Relaxed point defects in Al2WO6 (P-31m)

Each is one defect in a periodic cell, named by the atoms that it adds and removes. Nearby atoms may have rearranged, and its site needn't be the most stable one. Unless it was free, the lattice is the bulk crystal's, which may come from another functional.

Cr in place of one Al atom (Al15CrO48W8, charge +3), loosely relaxed in r2SCAN:
72
Lattice="9.5107 0 0 4.7553 8.2365 0 2.3777 -4.1182 8.5473" pbc="T T T"
Cr 9.508 2.746 0.004
Al 9.517 5.519 -0.001
Al 7.138 6.864 0.001
Al 11.883 6.869 0.001
O 1.552 0.01 1.01
O 6.332 -0.003 1.033
O 3.968 1.367 1.033
O 8.734 1.43 1.006
O 11.034 2.724 1.007
O 6.373 2.775 1.012
O 3.952 4.11 1.031
O 8.769 4.071 1.005
O 6.35 5.484 1.034
O 11.106 5.454 1.011
O 8.715 6.862 1.033
O 13.479 6.876 1.034
W 4.742 -0.007 2.133
W 9.556 -0.083 2.187
W 7.049 4.139 2.188
W 11.936 4.181 2.186
O 7.95 -0.003 3.235
O 5.528 1.378 3.244
O 10.283 1.356 3.23
O 7.93 2.767 3.222
O 12.646 2.753 3.23
O 10.322 4.128 3.22
O 7.921 5.465 3.241
O 5.55 -1.36 3.251
O 10.309 -1.385 3.265
O 3.173 -0.009 3.254
O 5.541 4.116 3.263
O 12.7 5.49 3.254
Al 7.129 1.38 4.183
Al 9.525 2.769 4.236
Al 2.408 -1.374 4.311
Al 7.13 -1.375 4.273
Al 11.874 1.363 4.273
Al 4.712 2.718 4.277
Al 9.523 5.497 4.271
Al 14.27 5.484 4.369
O 3.983 -1.364 5.324
O 8.727 -1.352 5.313
O 6.351 0.015 5.292
O 11.073 -0.011 5.315
O 3.951 1.337 5.316
O 8.713 1.382 5.283
O 6.338 2.741 5.285
O 11.091 2.751 5.292
O 8.696 4.126 5.303
O 13.469 4.097 5.303
O 6.362 5.483 5.322
O 11.109 5.484 5.295
W 4.833 0.008 6.361
W 9.465 0.076 6.361
W 7.115 4.041 6.364
W 11.875 4.108 6.414
O 7.917 -2.752 7.511
O 3.155 -2.683 7.536
O 10.358 -1.39 7.538
O 5.521 -1.347 7.535
O 7.94 -0.003 7.513
O 12.634 -0.045 7.539
O 10.298 1.337 7.537
O 5.535 1.366 7.514
O 7.926 2.755 7.513
O 12.68 2.751 7.513
O 10.302 4.114 7.515
O 15.101 4.131 7.535
Al 4.779 -2.755 8.544
Al 9.485 -2.76 8.544
Al 7.134 -1.381 8.545
Al 7.128 1.369 8.545

Cr in place of one Al atom (Al15CrO48W8, charge +1, atomic moments summing to 1.8 μB), loosely relaxed in r2SCAN:
72
Lattice="9.5107 0 0 4.7553 8.2365 0 2.3777 -4.1182 8.5473" pbc="T T T"
Al 2.392 1.365 0
Al 4.756 2.743 -0.001
Cr 9.509 2.743 0
Al 4.753 5.489 -0.001
Al 9.512 5.505 0
Al 7.133 6.863 0
Al 11.888 6.864 0
O 1.57 -0.002 1.022
O 6.329 -0.006 1.029
O 3.972 1.364 1.03
O 8.709 1.368 1.032
O 11.105 2.735 1.031
O 6.351 2.76 1.023
O 3.955 4.115 1.029
O 8.721 4.128 1.03
O 6.344 5.484 1.032
O 11.104 5.478 1.024
O 8.719 6.871 1.029
O 13.48 6.87 1.03
W 4.75 -0.004 2.133
W 9.531 -0.034 2.153
W 7.098 4.124 2.152
W 11.905 4.146 2.152
O 5.545 -1.364 3.249
O 7.942 -0.004 3.244
O 5.538 1.368 3.246
O 10.292 1.359 3.242
O 7.923 2.759 3.237
O 12.666 2.755 3.242
O 10.317 4.122 3.239
O 7.917 5.476 3.247
O 10.302 -1.374 3.254
O 3.178 -0.004 3.25
O 5.551 4.119 3.255
O 12.687 5.485 3.251
Al 7.132 1.374 4.237
Al 2.388 -1.373 4.288
Al 7.131 -1.375 4.273
Al 11.884 1.37 4.273
Al 4.739 2.735 4.274
Al 9.516 2.753 4.258
Al 9.514 5.492 4.273
Al 14.267 5.488 4.311
O 3.975 -1.365 5.308
O 8.723 -1.358 5.303
O 6.339 0.006 5.295
O 11.079 -0.004 5.304
O 3.965 1.354 5.304
O 8.718 1.371 5.293
O 6.344 2.746 5.292
O 11.098 2.751 5.296
O 8.702 4.117 5.298
O 13.466 4.11 5.3
O 6.352 5.481 5.309
O 11.103 5.482 5.298
W 4.789 -0.001 6.394
W 9.493 0.033 6.394
W 7.122 4.084 6.394
W 11.883 4.114 6.413
O 7.915 -2.754 7.516
O 3.18 -2.75 7.515
O 5.541 -1.361 7.522
O 10.294 -1.38 7.514
O 7.935 0.001 7.517
O 12.678 0.011 7.517
O 5.542 1.366 7.516
O 10.294 1.36 7.524
O 7.922 2.75 7.515
O 12.678 2.755 7.516
O 10.311 4.114 7.518
O 15.077 4.119 7.524
Al 9.495 -2.755 8.546

Cr in place of one Al atom (Al15CrO48W8, charge -1, atomic moments summing to 3.7 μB), relaxed in r2SCAN:
72
Lattice="9.5107 0 0 4.7553 8.2365 0 2.3777 -4.1182 8.5473" pbc="T T T"
Al 2.391 1.363 0
Al 7.117 1.363 -0.001
Cr 9.509 2.743 0
Al 4.755 2.751 -0.001
Al 4.754 5.49 -0.001
Al 7.126 6.858 0
Al 11.895 6.859 -0.001
O 1.583 -0.004 1.021
O 6.327 -0.012 1.023
O 8.683 1.326 1.046
O 3.976 1.362 1.028
O 6.34 2.748 1.022
O 11.155 2.738 1.048
O 3.963 4.121 1.026
O 8.696 4.172 1.047
O 6.335 5.486 1.025
O 11.099 5.486 1.024
O 8.718 6.875 1.025
O 13.479 6.858 1.026
W 4.754 -0.003 2.14
W 9.514 -0.011 2.14
W 7.122 4.121 2.14
W 11.896 4.125 2.14
O 5.544 -1.368 3.245
O 3.18 -0.002 3.247
O 5.544 1.363 3.24
O 10.304 1.368 3.249
O 7.92 2.749 3.242
O 10.308 4.12 3.25
O 10.305 -1.374 3.257
O 7.933 -0.004 3.253
O 12.68 2.755 3.259
O 5.542 4.119 3.257
O 7.917 5.487 3.258
O 12.683 5.49 3.257
Al 2.377 -1.376 4.284
Al 7.136 -1.372 4.274
Al 7.135 1.372 4.266
Al 11.889 1.372 4.273
Al 4.755 2.744 4.273
Al 9.509 2.744 4.261
Al 9.506 5.488 4.273
Al 14.267 5.492 4.28
O 3.967 -1.37 5.297
O 8.719 -1.366 5.296
O 6.344 0.001 5.289
O 11.093 0.002 5.298
O 3.971 1.367 5.287
O 8.72 1.372 5.29
O 6.341 2.739 5.291
O 11.099 2.753 5.3
O 8.712 4.111 5.288
O 13.463 4.118 5.306
O 6.341 5.484 5.305
O 11.099 5.484 5.301
W 4.764 0.001 6.407
W 9.503 0.007 6.405
W 7.131 4.106 6.406
W 11.886 4.116 6.406
O 3.207 -2.792 7.498
O 7.91 -2.753 7.522
O 5.547 -1.37 7.523
O 10.247 -1.38 7.5
O 7.924 0.005 7.519
O 12.704 0.055 7.499
O 5.551 1.37 7.52
O 10.299 1.37 7.524
O 7.92 2.741 7.52
O 12.679 2.76 7.518
O 10.315 4.11 7.521
O 15.062 4.115 7.524
Al 11.887 1.388 8.546

Cr in place of one Al atom (Al15CrO48W8, atomic moments summing to 2.7 μB), loosely relaxed in r2SCAN:
72
Lattice="9.5107 0 0 4.7553 8.2365 0 2.3777 -4.1182 8.5473" pbc="T T T"
Al 2.39 1.364 0
Al 7.12 1.365 -0.001
Al 4.756 2.748 0
Cr 9.511 2.744 0
Al 4.754 5.49 0
Al 9.51 5.505 -0.001
Al 7.129 6.861 0
O 1.576 -0.004 1.025
O 6.326 -0.009 1.026
O 8.69 1.327 1.049
O 3.975 1.363 1.028
O 11.151 2.74 1.049
O 6.346 2.754 1.026
O 3.961 4.12 1.029
O 8.695 4.165 1.048
O 6.338 5.488 1.031
O 11.102 5.482 1.028
O 8.719 6.875 1.027
O 13.478 6.861 1.03
W 4.753 -0.002 2.136
W 9.514 -0.014 2.139
W 7.121 4.124 2.139
W 11.897 4.125 2.14
O 5.542 -1.367 3.246
O 3.179 -0.002 3.25
O 7.936 -0.007 3.249
O 5.542 1.365 3.243
O 10.298 1.361 3.245
O 7.919 2.753 3.24
O 10.315 4.121 3.245
O 10.3 -1.37 3.253
O 12.679 2.756 3.25
O 5.553 4.12 3.254
O 7.913 5.484 3.254
O 12.681 5.484 3.252
Al 2.378 -1.373 4.286
Al 7.131 -1.375 4.273
Al 7.134 1.372 4.259
Al 11.889 1.372 4.273
Al 4.754 2.743 4.273
Al 9.512 2.745 4.26
Al 9.509 5.489 4.273
Al 14.267 5.491 4.288
O 3.972 -1.366 5.301
O 8.718 -1.362 5.298
O 6.336 0.002 5.293
O 11.084 0 5.301
O 3.972 1.364 5.296
O 8.72 1.367 5.293
O 6.346 2.747 5.293
O 11.1 2.752 5.297
O 8.706 4.109 5.292
O 13.464 4.116 5.302
O 6.345 5.48 5.306
O 11.099 5.482 5.3
W 4.767 0.002 6.407
W 9.501 0.008 6.407
W 7.133 4.104 6.407
W 11.886 4.115 6.41
O 3.2 -2.79 7.497
O 7.911 -2.754 7.519
O 5.543 -1.365 7.519
O 10.25 -1.376 7.497
O 7.927 0.004 7.517
O 12.705 0.049 7.498
O 5.549 1.369 7.517
O 10.296 1.365 7.52
O 7.922 2.743 7.516
O 12.679 2.759 7.518
O 10.315 4.111 7.52
O 15.069 4.117 7.521
Al 14.269 2.743 8.546

Cr in place of one Al atom (Al15CrO48W8, charge +2, atomic moments summing to 0.9 μB), loosely relaxed in r2SCAN:
72
Lattice="9.5107 0 0 4.7553 8.2365 0 2.3777 -4.1182 8.5473" pbc="T T T"
Al 2.402 1.363 0.001
Al 4.756 2.747 0.009
Al 4.746 5.491 0.006
Al 9.498 5.506 0.011
Al 11.875 6.873 0.005
O 1.553 0.005 1.015
O 6.33 0.004 1.033
O 3.969 1.367 1.035
O 8.732 1.437 1.01
O 11.075 2.719 1.017
O 6.349 2.766 1.027
O 3.941 4.117 1.035
O 8.709 4.117 1.035
O 6.336 5.492 1.033
O 11.095 5.463 1.019
O 8.711 6.873 1.034
O 13.471 6.884 1.034
W 4.745 -0.006 2.137
W 9.55 -0.066 2.183
W 7.096 4.137 2.154
W 11.912 4.167 2.178
O 7.944 -0.002 3.234
O 10.283 1.358 3.235
O 7.927 2.763 3.235
O 12.651 2.751 3.236
O 10.319 4.122 3.24
O 5.548 -1.361 3.254
O 10.306 -1.376 3.259
O 3.176 -0.003 3.256
O 5.535 1.371 3.25
O 5.548 4.122 3.261
O 7.917 5.482 3.254
O 12.692 5.486 3.251
Al 7.139 1.38 4.204
Al 2.402 -1.371 4.308
Al 7.135 -1.38 4.273
Al 11.877 1.368 4.279
Al 4.726 2.734 4.256
Al 9.515 2.756 4.259
Al 9.516 5.494 4.276
Al 14.272 5.476 4.338
O 3.98 -1.36 5.327
O 8.722 -1.359 5.299
O 6.346 0.011 5.296
O 11.078 -0.005 5.309
O 3.961 1.346 5.314
O 8.711 1.371 5.29
O 6.337 2.742 5.291
O 11.093 2.752 5.298
O 8.693 4.126 5.309
O 13.465 4.1 5.303
O 6.359 5.483 5.318
O 11.104 5.485 5.299
W 4.826 0.009 6.368
W 9.483 0.04 6.394
W 7.104 4.055 6.368
W 11.878 4.111 6.414
O 7.908 -2.751 7.515
O 3.182 -2.709 7.534
O 10.301 -1.37 7.514
O 5.529 -1.344 7.532
O 7.927 0.006 7.518
O 12.63 -0.043 7.541
O 5.526 1.371 7.52
O 10.29 1.36 7.524
O 12.672 2.749 7.52
O 7.913 2.76 7.516
O 10.305 4.116 7.518
O 15.089 4.134 7.535
Al 9.486 -2.742 8.54
Cr 11.908 -1.388 8.542
Al 9.507 2.745 8.541

Cr in place of one Al atom (Al15CrO48W8, charge +3), loosely relaxed in HSE06:
72
Lattice="9.5107 0 0 4.7553 8.2365 0 2.3777 -4.1182 8.5473" pbc="T T T"
Cr 9.504 2.745 0.005
Al 7.139 6.865 0
Al 11.883 6.871 0
O 1.547 0.009 1.014
O 6.326 0 1.035
O 3.968 1.36 1.033
O 8.742 1.446 0.998
O 11.018 2.724 1
O 6.377 2.78 1.016
O 3.944 4.108 1.033
O 8.777 4.057 0.998
O 11.111 5.45 1.013
O 6.356 5.477 1.035
O 8.721 6.864 1.033
O 13.483 6.885 1.035
W 4.741 -0.009 2.132
W 9.563 -0.085 2.189
W 7.045 4.137 2.19
W 11.934 4.185 2.185
O 5.55 -1.352 3.249
O 7.955 0.001 3.229
O 5.523 1.375 3.243
O 10.275 1.351 3.228
O 7.928 2.774 3.221
O 12.639 2.756 3.225
O 10.328 4.129 3.218
O 7.922 5.458 3.235
O 10.307 -1.384 3.261
O 3.178 -0.01 3.251
O 5.545 4.116 3.261
O 12.7 5.486 3.252
Al 7.128 1.382 4.17
Al 9.526 2.773 4.233
Al 2.412 -1.375 4.314
Al 7.133 -1.373 4.273
Al 11.87 1.361 4.273
Al 4.705 2.714 4.278
Al 9.526 5.499 4.272
Al 14.271 5.482 4.381
O 3.987 -1.359 5.325
O 8.732 -1.348 5.317
O 6.346 0.017 5.295
O 11.064 -0.015 5.317
O 3.95 1.33 5.321
O 8.713 1.379 5.286
O 6.34 2.746 5.287
O 11.092 2.756 5.295
O 8.69 4.13 5.309
O 13.463 4.094 5.304
O 6.367 5.479 5.323
O 11.116 5.48 5.296
W 4.835 0.004 6.362
W 9.467 0.084 6.359
W 7.111 4.039 6.362
W 11.873 4.109 6.414
O 7.917 -2.759 7.51
O 3.146 -2.671 7.545
O 10.375 -1.39 7.546
O 5.52 -1.342 7.532
O 12.626 -0.061 7.546
O 7.949 -0.005 7.512
O 10.294 1.332 7.533
O 5.53 1.36 7.512
O 7.924 2.763 7.512
O 12.675 2.755 7.512
O 10.306 4.117 7.514
O 15.108 4.131 7.531
Al 4.774 -2.751 8.545
Al 9.488 -2.758 8.544
Al 7.136 -1.382 8.545
Al 7.127 1.369 8.545
Al 11.897 1.394 8.545

Cr in place of one Al atom (Al15CrO48W8, charge +2, atomic moments summing to 0.9 μB), loosely relaxed in HSE06:
72
Lattice="9.5107 0 0 4.7553 8.2365 0 2.3777 -4.1182 8.5473" pbc="T T T"
Al 2.403 1.365 0.001
Al 4.757 2.748 0.009
Al 4.745 5.492 0.006
Al 9.494 5.501 0.015
Al 11.873 6.876 0.004
O 1.549 0.004 1.02
O 6.325 0.009 1.032
O 3.971 1.362 1.036
O 8.742 1.455 0.998
O 11.064 2.719 1.011
O 6.349 2.772 1.031
O 3.932 4.116 1.035
O 8.709 4.109 1.033
O 6.338 5.487 1.035
O 11.099 5.458 1.022
O 8.715 6.878 1.036
O 13.472 6.894 1.033
W 4.745 -0.005 2.136
W 9.557 -0.07 2.185
W 7.101 4.136 2.152
W 11.91 4.17 2.178
O 7.95 0 3.227
O 10.276 1.354 3.23
O 7.925 2.769 3.236
O 12.645 2.753 3.231
O 10.325 4.12 3.238
O 12.691 5.481 3.248
O 5.548 -1.355 3.251
O 10.303 -1.373 3.256
O 3.181 -0.002 3.253
O 5.532 1.367 3.25
O 5.556 4.122 3.259
O 7.916 5.478 3.251
Al 7.142 1.381 4.196
Al 2.406 -1.371 4.311
Al 7.138 -1.38 4.271
Al 11.874 1.365 4.279
Al 4.722 2.732 4.254
Al 9.514 2.757 4.261
Al 9.517 5.495 4.275
Al 14.273 5.472 4.346
O 3.983 -1.354 5.33
O 8.725 -1.357 5.3
O 6.342 0.012 5.298
O 11.073 -0.007 5.309
O 3.961 1.339 5.32
O 8.713 1.363 5.292
O 6.339 2.746 5.294
O 11.094 2.756 5.3
O 8.688 4.129 5.315
O 13.46 4.096 5.306
O 6.364 5.479 5.321
O 11.109 5.48 5.3
W 4.832 0.006 6.366
W 9.488 0.037 6.397
W 7.101 4.052 6.366
W 11.877 4.11 6.414
O 7.906 -2.756 7.513
O 3.176 -2.701 7.541
O 10.307 -1.363 7.514
O 5.528 -1.338 7.528
O 7.933 0.007 7.516
O 5.518 1.365 7.519
O 10.285 1.358 7.52
O 7.91 2.768 7.515
O 12.665 2.751 7.521
O 10.31 4.118 7.518
O 15.094 4.135 7.53
O 12.62 -0.06 7.555
Al 9.488 -2.734 8.536
Cr 11.92 -1.397 8.542
Al 9.506 2.745 8.541

Cr in place of one Al atom (Al15CrO48W8, charge +1, atomic moments summing to 1.8 μB), loosely relaxed in HSE06:
72
Lattice="9.5107 0 0 4.7553 8.2365 0 2.3777 -4.1182 8.5473" pbc="T T T"
Al 2.389 1.367 -0.001
Al 7.121 1.365 -0.001
Al 4.757 2.744 0
Cr 9.509 2.743 0
Al 4.752 5.488 -0.001
Al 9.512 5.501 0
Al 7.134 6.863 0
Al 11.888 6.865 -0.001
O 1.565 -0.004 1.026
O 6.325 -0.005 1.03
O 3.972 1.36 1.031
O 8.717 1.373 1.028
O 11.097 2.739 1.026
O 6.352 2.764 1.027
O 3.948 4.115 1.03
O 8.72 4.119 1.027
O 6.348 5.479 1.032
O 11.108 5.474 1.028
O 8.723 6.873 1.03
O 13.483 6.876 1.031
W 4.75 -0.004 2.132
W 9.532 -0.033 2.152
W 7.099 4.123 2.152
W 11.904 4.147 2.152
O 5.543 -1.358 3.247
O 3.183 -0.003 3.247
O 7.946 -0.003 3.24
O 5.534 1.364 3.244
O 10.287 1.355 3.24
O 7.921 2.764 3.236
O 12.663 2.758 3.238
O 10.323 4.122 3.237
O 7.916 5.472 3.243
O 12.684 5.479 3.248
O 10.297 -1.369 3.251
O 5.558 4.119 3.253
Al 7.131 1.374 4.233
Al 2.39 -1.374 4.287
Al 7.133 -1.374 4.273
Al 11.884 1.369 4.273
Al 4.737 2.734 4.273
Al 9.517 2.755 4.259
Al 9.514 5.492 4.273
Al 14.267 5.487 4.315
O 3.977 -1.359 5.31
O 8.726 -1.355 5.306
O 6.332 0.007 5.298
O 11.073 -0.006 5.306
O 3.966 1.349 5.308
O 8.719 1.364 5.295
O 6.347 2.751 5.294
O 11.101 2.756 5.299
O 8.697 4.118 5.303
O 13.46 4.109 5.302
O 6.356 5.477 5.31
O 11.107 5.478 5.299
W 4.789 -0.002 6.395
W 9.495 0.033 6.395
W 7.121 4.085 6.394
W 11.883 4.114 6.414
O 7.914 -2.758 7.515
O 3.173 -2.745 7.518
O 5.539 -1.355 7.518
O 10.302 -1.376 7.517
O 7.942 0.001 7.516
O 12.677 0.001 7.521
O 5.538 1.361 7.515
O 10.29 1.356 7.519
O 7.919 2.756 7.514
O 12.674 2.758 7.515
O 10.315 4.116 7.517
O 15.082 4.118 7.519

Cr in place of one Al atom (Al15CrO48W8, atomic moments summing to 2.7 μB), relaxed in HSE06:
72
Lattice="9.5107 0 0 4.7553 8.2365 0 2.3777 -4.1182 8.5473" pbc="T T T"
Al 2.393 1.362 0
Al 7.117 1.362 -0.001
Cr 9.511 2.745 -0.001
Al 4.756 2.75 0
Al 4.754 5.489 0
Al 9.51 5.508 -0.001
Al 7.128 6.86 0
Al 11.894 6.86 -0.001
O 1.569 -0.004 1.028
O 6.321 -0.011 1.028
O 8.691 1.324 1.048
O 3.978 1.36 1.03
O 11.154 2.742 1.048
O 6.349 2.759 1.028
O 3.955 4.12 1.031
O 8.691 4.165 1.048
O 6.339 5.482 1.033
O 11.105 5.476 1.03
O 8.72 6.88 1.028
O 13.483 6.865 1.031
W 4.753 -0.002 2.138
W 9.513 -0.015 2.141
W 7.121 4.125 2.141
W 11.898 4.125 2.141
O 5.54 -1.363 3.244
O 3.184 -0.001 3.247
O 7.94 -0.007 3.246
O 5.539 1.361 3.24
O 10.295 1.358 3.241
O 7.918 2.757 3.235
O 12.677 2.76 3.249
O 10.32 4.12 3.241
O 10.296 -1.367 3.253
O 5.558 4.122 3.253
O 7.91 5.481 3.253
O 12.679 5.479 3.251
Al 2.379 -1.373 4.285
Al 7.132 -1.374 4.273
Al 7.134 1.371 4.257
Al 11.888 1.372 4.273
Al 4.754 2.744 4.273
Al 9.512 2.745 4.261
Al 9.509 5.489 4.273
Al 14.266 5.491 4.289
O 3.974 -1.361 5.306
O 8.72 -1.358 5.3
O 6.33 0.003 5.295
O 11.079 -0.001 5.305
O 3.975 1.361 5.297
O 8.721 1.362 5.293
O 6.35 2.75 5.294
O 11.103 2.756 5.3
O 8.702 4.109 5.293
O 13.46 4.116 5.306
O 6.348 5.477 5.312
O 11.102 5.478 5.302
W 4.767 0.004 6.405
W 9.5 0.009 6.405
W 7.134 4.102 6.405
W 11.886 4.116 6.409
O 3.198 -2.794 7.498
O 7.907 -2.758 7.518
O 5.54 -1.359 7.517
O 10.248 -1.373 7.498
O 7.933 0.005 7.515
O 12.708 0.05 7.499
O 5.547 1.364 7.515
O 10.292 1.36 7.518
O 7.918 2.747 7.514
O 12.677 2.763 7.517
O 10.32 4.11 7.518
O 15.076 4.117 7.519

Cr in place of one Al atom (Al15CrO48W8, charge -1, atomic moments summing to 3.7 μB), loosely relaxed in HSE06:
72
Lattice="9.5107 0 0 4.7553 8.2365 0 2.3777 -4.1182 8.5473" pbc="T T T"
Al 2.392 1.36 0
Al 7.115 1.361 -0.001
Cr 9.508 2.743 0
Al 4.755 5.489 -0.001
Al 9.508 5.507 -0.001
Al 7.124 6.858 0
Al 11.897 6.859 0
O 1.579 -0.005 1.023
O 6.32 -0.014 1.025
O 8.684 1.321 1.045
O 3.979 1.36 1.028
O 11.16 2.741 1.049
O 6.342 2.751 1.024
O 3.956 4.121 1.03
O 8.691 4.174 1.048
O 6.336 5.482 1.027
O 11.102 5.482 1.026
O 8.721 6.88 1.027
O 13.482 6.859 1.028
W 4.754 -0.003 2.14
W 9.512 -0.011 2.141
W 7.124 4.121 2.139
W 11.897 4.123 2.141
O 5.541 -1.365 3.244
O 3.186 -0.002 3.243
O 5.541 1.359 3.235
O 10.303 1.367 3.246
O 7.918 2.751 3.238
O 10.314 4.12 3.245
O 10.301 -1.37 3.256
O 7.935 -0.003 3.25
O 12.68 2.759 3.258
O 5.549 4.122 3.254
O 7.913 5.485 3.257
O 12.679 5.485 3.255
Al 2.375 -1.375 4.284
Al 7.137 -1.369 4.274
Al 7.136 1.371 4.266
Al 11.889 1.371 4.273
Al 4.759 2.746 4.274
Al 9.508 2.745 4.261
Al 9.503 5.486 4.273
Al 14.268 5.493 4.28
O 3.969 -1.366 5.3
O 8.721 -1.364 5.297
O 6.336 0.001 5.291
O 11.09 0.002 5.302
O 3.975 1.365 5.286
O 8.724 1.368 5.291
O 6.346 2.743 5.293
O 11.103 2.759 5.302
O 8.708 4.109 5.289
O 13.458 4.119 5.31
O 6.343 5.481 5.309
O 11.101 5.48 5.302
W 4.764 0.003 6.406
W 9.502 0.005 6.405
W 7.132 4.108 6.407
W 11.886 4.117 6.406
O 3.205 -2.798 7.498
O 7.905 -2.757 7.521
O 5.543 -1.366 7.522
O 10.243 -1.378 7.501
O 7.928 0.007 7.517
O 12.711 0.057 7.499
O 5.548 1.365 7.518
O 10.296 1.368 7.522
O 7.916 2.745 7.519
O 12.677 2.763 7.518
O 10.321 4.109 7.519
O 15.066 4.115 7.522
Al 7.134 -1.364 8.546
